Relaxed structures: I-4 Ni3P(110) on Pnnm CuSe2(101)

3 cells of Ni3P(110) on 2 of CuSe2(101), with [1-1-3] along [1-1-1]; the film is strained by −0.9% and −3.5% in the plane and +2.8% along its normal. The learned potential PET-MAD placed the film on the substrate, for up to three pairs of terminations. DFT then relaxed up to 6 Å on each side of the interface, with the rest of the substrate held and the rest of the film rigid, and the same atoms of each slab alone.

The interface (16 Cu, 72 Ni, 24 P and 32 Se atoms), relaxed in r2SCAN+rVV10:
144
Lattice="6.1953 6.2471 0 -6.1953 6.2471 0 0 0 38.4" pbc="T T F"
Se 0.744 2.771 7.484
Se -3.842 5.895 7.489
Se 2.354 5.896 7.489
Se 0.744 9.018 7.484
Cu 0.123 0.475 8.257
Cu -3.223 3.602 8.262
Cu 2.972 3.603 8.262
Cu 0.123 6.722 8.257
Se -0.745 4.31 8.489
Se -2.352 7.436 8.492
Se 3.843 7.436 8.492
Se -0.745 10.557 8.489
Se 2.347 3.689 10.626
Se -5.447 6.812 10.624
Se 0.748 6.812 10.624
Se 2.347 9.936 10.626
Cu -0.048 4.447 11.022
Cu -3.052 7.575 11.029
Cu 3.143 7.575 11.029
Cu -0.048 10.694 11.022
Se -0.728 2.075 11.644
Se -2.369 5.199 11.644
Se 3.826 5.199 11.644
Se -0.728 8.322 11.644
Se -3.806 7.704 13.556
Se 0.679 10.741 13.56
Se 0.756 4.651 13.664
Se 2.328 7.683 13.696
Cu 3.122 5.274 14.003
Cu -0.067 8.37 14.034
Cu -0.004 2.241 14.101
Cu -3.099 5.359 14.075
Se 5.414 6.055 14.53
Se -2.397 3.009 14.626
Se -2.367 9.217 14.702
Se -0.674 6.12 14.851
Se 0.677 2.296 16.522
Se -3.858 5.359 16.454
Cu -6.089 6.227 16.906
Cu -3.173 9.293 17.042
Cu 3.038 9.301 17.08
Se 2.067 5.311 17.331
Se 3.924 6.989 17.342
Cu -0.237 6.181 17.364
Se 0.754 8.495 17.544
Se -2.57 6.951 17.762
Se -0.887 10.424 17.768
Se -0.869 3.541 17.98
Ni 4.221 8.055 19.382
Ni -4.337 6.978 19.611
Ni 1.772 9.053 19.601
Ni 1.821 4.986 19.653
Ni -1.96 5.986 19.75
Ni -1.971 10.128 19.765
Ni 0.272 7.101 19.905
Ni 0.249 11.196 19.854
Ni 0.212 2.936 19.981
P 2.403 2.83 20.094
P -3.762 4.845 20.096
P 2.474 7.022 20.202
P -0.214 0.794 20.462
P -0.214 5.037 20.643
P -0.248 9.13 20.672
Ni -2.069 3.791 20.972
Ni 4.169 5.957 20.986
Ni -2.089 7.999 21.03
Ni 1.462 1.788 21.826
Ni 1.443 10.101 21.838
Ni 1.466 5.964 21.889
Ni 2.737 3.929 21.974
Ni -3.474 5.981 21.977
Ni 2.752 8.101 22.054
Ni -1.099 1.799 22.292
Ni -1.169 5.967 22.397
Ni -1.142 10.148 22.419
Ni 0.139 12.194 22.417
Ni 0.125 3.862 22.485
Ni 0.11 8.005 22.512
Ni -2.512 3.821 23.345
Ni 3.677 5.908 23.347
Ni -2.521 7.984 23.371
P 1.838 2.895 23.682
P -4.359 4.983 23.682
P 1.832 7.062 23.73
P 5.359 6.929 24.217
P -0.845 4.827 24.276
Ni 1.414 4.983 24.331
Ni -4.791 7.069 24.316
P -0.84 9.004 24.288
Ni 1.419 9.168 24.328
Ni -0.233 2.751 24.695
Ni 3.564 3.885 24.715
Ni -2.638 5.96 24.719
Ni -0.246 6.911 24.713
Ni 3.572 8.043 24.716
Ni -0.228 11.109 24.683
Ni 1.78 2.753 26.049
Ni -4.415 4.836 26.049
Ni 1.78 6.918 26.049
Ni -2.006 3.885 26.083
Ni 4.189 5.968 26.083
Ni -2.006 8.05 26.083
Ni 0.151 0.816 26.411
Ni 0.151 4.981 26.411
Ni 0.151 9.146 26.411
P 2.396 4.837 26.491
P -3.799 6.919 26.491
P 2.396 9.002 26.491
P -0.276 2.902 27.048
P -0.276 7.066 27.048
P -0.276 11.231 27.048
Ni -2.127 5.894 27.392
Ni 4.068 7.976 27.392
Ni -2.127 10.059 27.392
Ni 1.447 3.856 28.269
Ni -4.748 5.938 28.269
Ni 1.447 8.021 28.269
Ni -3.501 3.866 28.401
Ni 2.694 5.948 28.401
Ni -3.501 8.031 28.401
Ni 0.106 1.736 28.786
Ni -1.162 3.844 28.773
Ni 0.106 5.901 28.786
Ni 5.033 5.927 28.773
Ni -1.162 8.009 28.773
Ni 0.106 10.066 28.786
Ni 3.742 3.795 29.757
Ni -2.453 5.878 29.757
Ni 3.742 7.96 29.757
P 1.914 4.889 30.242
P -4.281 6.971 30.242
P 1.914 9.054 30.242
Ni 1.365 2.82 30.611
Ni -4.83 4.902 30.611
Ni 1.365 6.984 30.611
P -0.797 2.727 30.762
P -0.797 6.891 30.762
P -0.797 11.056 30.762
Ni -0.147 0.658 30.937
Ni -2.555 3.883 30.902
Ni -0.147 4.823 30.937
Ni 3.64 5.965 30.902
Ni -2.555 8.047 30.902
Ni -0.147 8.988 30.937

The strained slab of I-4 Ni3P(110) alone (72 Ni and 24 P atoms), relaxed in r2SCAN+rVV10:
96
Lattice="6.1953 6.2471 0 -6.1953 6.2471 0 0 0 25.6" pbc="T T F"
Ni 1.699 4.821 7.22
Ni -2.079 5.963 7.242
Ni -4.496 6.903 7.22
Ni 4.117 8.046 7.242
Ni 1.699 8.986 7.22
Ni -2.079 10.128 7.242
P 2.362 2.719 7.359
P -3.833 4.801 7.36
P 2.363 6.883 7.359
Ni 0.211 2.8 7.568
Ni 0.212 6.965 7.567
Ni 0.211 11.13 7.568
P -0.362 0.706 7.884
P -0.362 4.87 7.883
P -0.362 9.035 7.883
Ni -2.182 3.784 8.391
Ni 4.014 5.866 8.391
Ni -2.182 7.949 8.391
Ni 1.471 1.732 9.376
Ni 2.71 3.84 9.365
Ni -3.485 5.923 9.366
Ni 1.471 5.897 9.376
Ni 2.71 8.005 9.365
Ni 1.471 10.062 9.376
Ni -1.139 1.776 9.74
Ni -1.139 5.941 9.74
Ni -1.139 10.105 9.739
Ni 0.124 3.847 9.874
Ni 0.124 8.012 9.873
Ni 0.124 12.177 9.874
Ni -2.498 3.791 10.766
Ni 3.697 5.873 10.766
Ni -2.498 7.956 10.766
P 1.86 2.888 11.122
P -4.336 4.97 11.122
P 1.86 7.053 11.122
P -0.829 4.829 11.649
P 5.367 6.912 11.649
P -0.829 8.994 11.649
Ni 1.421 4.968 11.759
Ni -4.774 7.05 11.759
Ni 1.421 9.132 11.759
Ni -0.234 2.745 12.102
Ni 3.578 3.862 12.131
Ni -2.617 5.944 12.131
Ni -0.234 6.91 12.102
Ni 3.578 8.027 12.131
Ni -0.234 11.075 12.102
Ni 1.781 2.743 13.459
Ni -2.006 3.875 13.493
Ni -4.415 4.825 13.459
Ni 4.19 5.957 13.493
Ni 1.781 6.907 13.459
Ni -2.006 8.039 13.493
Ni 0.152 0.805 13.821
Ni 0.152 4.97 13.821
Ni 0.152 9.135 13.821
P 2.397 4.826 13.901
P -3.799 6.909 13.901
P 2.397 8.991 13.901
P -0.275 2.891 14.458
P -0.275 7.056 14.458
P -0.275 11.22 14.458
Ni -2.127 5.883 14.802
Ni 4.069 7.966 14.802
Ni -2.127 10.048 14.802
Ni 1.448 3.845 15.679
Ni -4.748 5.928 15.679
Ni 1.448 8.01 15.679
Ni -3.501 3.855 15.811
Ni 2.694 5.938 15.811
Ni -3.501 8.02 15.811
Ni 0.106 1.725 16.196
Ni -1.162 3.833 16.183
Ni 0.106 5.89 16.196
Ni 5.034 5.916 16.183
Ni -1.162 7.998 16.183
Ni 0.106 10.055 16.196
Ni 3.742 3.785 17.168
Ni -2.453 5.867 17.168
Ni 3.742 7.949 17.168
P 1.914 4.878 17.652
P -4.281 6.961 17.652
P 1.914 9.043 17.652
Ni 1.366 2.809 18.021
Ni -4.83 4.891 18.021
Ni 1.366 6.974 18.021
P -0.797 2.716 18.172
P -0.797 6.881 18.172
P -0.797 11.045 18.172
Ni -0.147 0.647 18.347
Ni -2.555 3.872 18.312
Ni -0.147 4.812 18.347
Ni 3.64 5.954 18.312
Ni -2.555 8.037 18.312
Ni -0.147 8.977 18.347
